Relaxed structures: Ag2InN2I

Biaxial strain was applied to Ag2InN2I in the (001) plane. Positive strain is tensile. The atoms and the rest of the lattice relaxed, so that the only stress is the imposed one.

Ag2InN2I (I-4m2), +0.5% biaxial strain in the (001) plane, relaxed in PBEsol (Quantum ESPRESSO):
{"group": "I-4m2", "cell": {"a": 4.278, "c": 11.356}, "sites": [["Ag", "2b", 0, 0, 0.5], ["Ag", "2d", 0, 0.5, 0.75], ["I", "2a", 0, 0, 0], ["In", "2c", 0, 0.5, 0.25], ["N", "4e", 0, 0, 0.3064]]}

Ag2InN2I (I-4m2), +1% biaxial strain in the (001) plane, relaxed in PBEsol (Quantum ESPRESSO):
{"group": "I-4m2", "cell": {"a": 4.3, "c": 11.301}, "sites": [["Ag", "2b", 0, 0, 0.5], ["Ag", "2d", 0, 0.5, 0.75], ["I", "2a", 0, 0, 0], ["In", "2c", 0, 0.5, 0.25], ["N", "4e", 0, 0, 0.3058]]}

Ag2InN2I (I-4m2), +1.5% biaxial strain in the (001) plane, relaxed in PBEsol (Quantum ESPRESSO):
{"group": "I-4m2", "cell": {"a": 4.321, "c": 11.248}, "sites": [["Ag", "2b", 0, 0, 0.5], ["Ag", "2d", 0, 0.5, 0.75], ["I", "2a", 0, 0, 0], ["In", "2c", 0, 0.5, 0.25], ["N", "4e", 0, 0, 0.3053]]}

Ag2InN2I (I-4m2), +1.5% biaxial strain in the (001) plane, other dimensions held, relaxed in PBEsol (Quantum ESPRESSO):
{"group": "I-4m2", "cell": {"a": 4.321, "c": 11.413}, "sites": [["Ag", "2b", 0, 0, 0.5], ["Ag", "2d", 0, 0.5, 0.75], ["I", "2a", 0, 0, 0], ["In", "2c", 0, 0.5, 0.25], ["N", "4e", 0, 0, 0.306]]}
